Relaxed surfaces of Ti8C2N3 (C2/m)

Miller indices refer to the conventional cell with roughly a = 10.5 Å, b = 6.1 Å, c = 5.2 Å, beta = 109.9°. A slab's termination, or an adsorbate's site, needn't be the most stable one. Unless it was free, the lattice is the bulk crystal's, which may come from another functional.

A (221) slab (8 C, 12 N and 32 Ti atoms), relaxed in RPBE:
52
Lattice="6.1067 0 0 0.0328 12.0995 0 0 0 21.2673" pbc="T T F"
N 4.602 1.405 7.318
C 1.541 4.413 7.278
C 1.559 10.538 7.334
N 4.619 10.472 7.321
N 4.595 4.441 7.371
Ti 3.155 2.952 7.523
Ti 6.039 2.95 7.531
Ti 0.026 5.825 7.534
Ti 3.058 5.804 7.496
Ti 0.045 9.126 7.509
Ti 3.078 9.102 7.48
Ti 3.186 11.949 7.573
Ti 6.05 11.95 7.554
Ti 1.522 4.398 9.519
C 3.084 8.911 9.535
Ti 4.614 10.392 9.497
Ti 1.551 1.511 9.601
Ti 4.59 1.46 9.561
N 0.02 2.904 9.583
C 3.075 2.95 9.6
Ti 4.652 4.395 9.564
N 0.03 5.919 9.571
Ti 1.501 7.454 9.598
Ti 4.664 7.47 9.623
N 0.032 8.953 9.568
Ti 1.559 10.378 9.587
Ti 3.036 8.887 11.644
C 4.592 1.308 11.668
N 1.541 1.353 11.684
Ti 0.01 2.746 11.666
Ti 3.077 2.797 11.706
Ti 0.035 5.979 11.68
N 1.562 7.404 11.699
C 4.616 7.446 11.732
Ti 0.093 8.903 11.669
N 1.564 10.438 11.696
Ti 0.072 11.959 11.749
Ti 3.049 11.962 11.703
Ti 3.086 5.965 11.771
Ti 1.629 1.308 13.736
Ti 4.513 1.306 13.744
Ti 1.651 4.407 13.714
Ti 4.515 4.408 13.694
Ti 1.568 10.532 13.733
Ti 1.549 7.231 13.758
Ti 4.622 7.255 13.787
Ti 4.643 10.553 13.771
N 3.066 2.853 13.949
C 0.035 5.819 13.933
N 3.081 5.885 13.946
N 3.105 11.916 13.896
C 0.053 11.944 13.989

A (221) slab with O added as an adsorbate (8 C, 12 N, 1 O and 32 Ti atoms), relaxed in RPBE with the first 26 atoms held:
53
Lattice="6.1067 0 0 0.0328 12.0995 0 0 0 21.2673" pbc="T T F"
C 1.541 4.413 6.028
N 4.602 1.405 6.068
N 4.595 4.441 6.121
C 1.559 10.538 6.084
N 4.619 10.472 6.071
Ti 3.058 5.804 6.246
Ti 3.078 9.102 6.23
Ti 3.155 2.952 6.273
Ti 6.039 2.95 6.281
Ti 0.026 5.825 6.284
Ti 0.045 9.126 6.259
Ti 3.186 11.949 6.323
Ti 6.05 11.95 6.304
Ti 4.614 10.392 8.247
Ti 4.59 1.46 8.311
N 0.02 2.904 8.333
C 3.075 2.95 8.35
Ti 1.522 4.398 8.269
Ti 4.652 4.395 8.314
N 0.03 5.919 8.321
Ti 1.501 7.454 8.348
C 3.084 8.911 8.285
N 0.032 8.953 8.318
Ti 1.559 10.378 8.337
Ti 1.551 1.511 8.351
Ti 4.664 7.47 8.373
C 4.591 1.31 10.42
N 1.545 1.351 10.437
Ti 0.012 2.752 10.417
Ti 0.035 5.97 10.418
Ti 0.088 8.895 10.44
Ti 3.044 8.889 10.385
Ti 3.051 11.962 10.449
Ti 3.076 2.799 10.458
Ti 3.081 5.966 10.531
N 1.559 7.408 10.456
C 4.612 7.431 10.472
N 1.563 10.438 10.452
Ti 0.071 11.966 10.488
Ti 1.641 1.296 12.485
Ti 4.506 1.286 12.494
Ti 1.656 4.422 12.473
Ti 4.502 4.428 12.456
Ti 1.501 7.266 12.511
Ti 4.667 7.295 12.522
Ti 1.531 10.506 12.479
Ti 4.704 10.517 12.531
N 3.112 11.885 12.638
N 3.068 2.856 12.7
C 0.032 5.825 12.669
N 3.081 5.921 12.697
O 0.05 8.92 12.706
C 0.062 11.957 12.727

A (20-1) slab (4 C, 6 N and 16 Ti atoms), relaxed in RPBE with the first 13 atoms held:
26
Lattice="6.1034 0 0 -3.0517 6.0365 0 0 0 21.2864" pbc="T T F"
C 3.052 0.006 6.029
N 0 2.987 6.06
C 3.052 5.953 6.123
Ti 1.444 1.422 6.249
Ti 4.66 1.422 6.249
Ti -1.43 4.546 6.253
Ti 1.43 4.546 6.253
Ti 3.052 0.051 8.227
Ti 0 0.038 8.333
N 1.528 1.48 8.305
N 4.575 1.48 8.305
Ti 0 2.923 8.277
Ti 3.052 2.91 8.383
N 0 0.003 10.434
Ti 1.465 1.546 10.406
Ti 4.639 1.546 10.406
C 0 3.067 10.404
C 3.052 2.984 10.473
Ti -1.566 4.509 10.491
Ti 1.566 4.509 10.491
Ti 3.052 3.133 12.532
Ti 0 3.165 12.491
Ti 0 5.941 12.519
Ti 3.052 5.953 12.468
N -1.527 4.557 12.707
N 1.527 4.557 12.707

A (20-1) slab with O added as an adsorbate (4 C, 6 N, 1 O and 16 Ti atoms), relaxed in RPBE with the first 13 atoms held:
27
Lattice="6.1034 0 0 -3.0517 6.0365 0 0 0 21.2864" pbc="T T F"
C 3.052 0.006 6.029
N 0 2.987 6.06
C 3.052 5.953 6.123
Ti 1.444 1.422 6.249
Ti 4.66 1.422 6.249
Ti -1.43 4.546 6.253
Ti 1.43 4.546 6.253
Ti 3.052 0.051 8.227
Ti 0 0.038 8.333
N 1.528 1.48 8.305
N 4.575 1.48 8.305
Ti 0 2.923 8.277
Ti 3.052 2.91 8.383
N 6.102 0.002 10.44
Ti 1.476 1.545 10.392
Ti 4.641 1.557 10.428
C -0.001 3.066 10.413
C 3.053 3.002 10.469
Ti -1.564 4.522 10.476
Ti 1.556 4.508 10.493
Ti -0.049 3.15 12.49
Ti 3.115 3.115 12.505
Ti 0.066 5.95 12.53
Ti 3.002 5.962 12.459
O 4.584 1.513 12.713
N 1.538 4.51 12.702
N -1.517 4.589 12.68
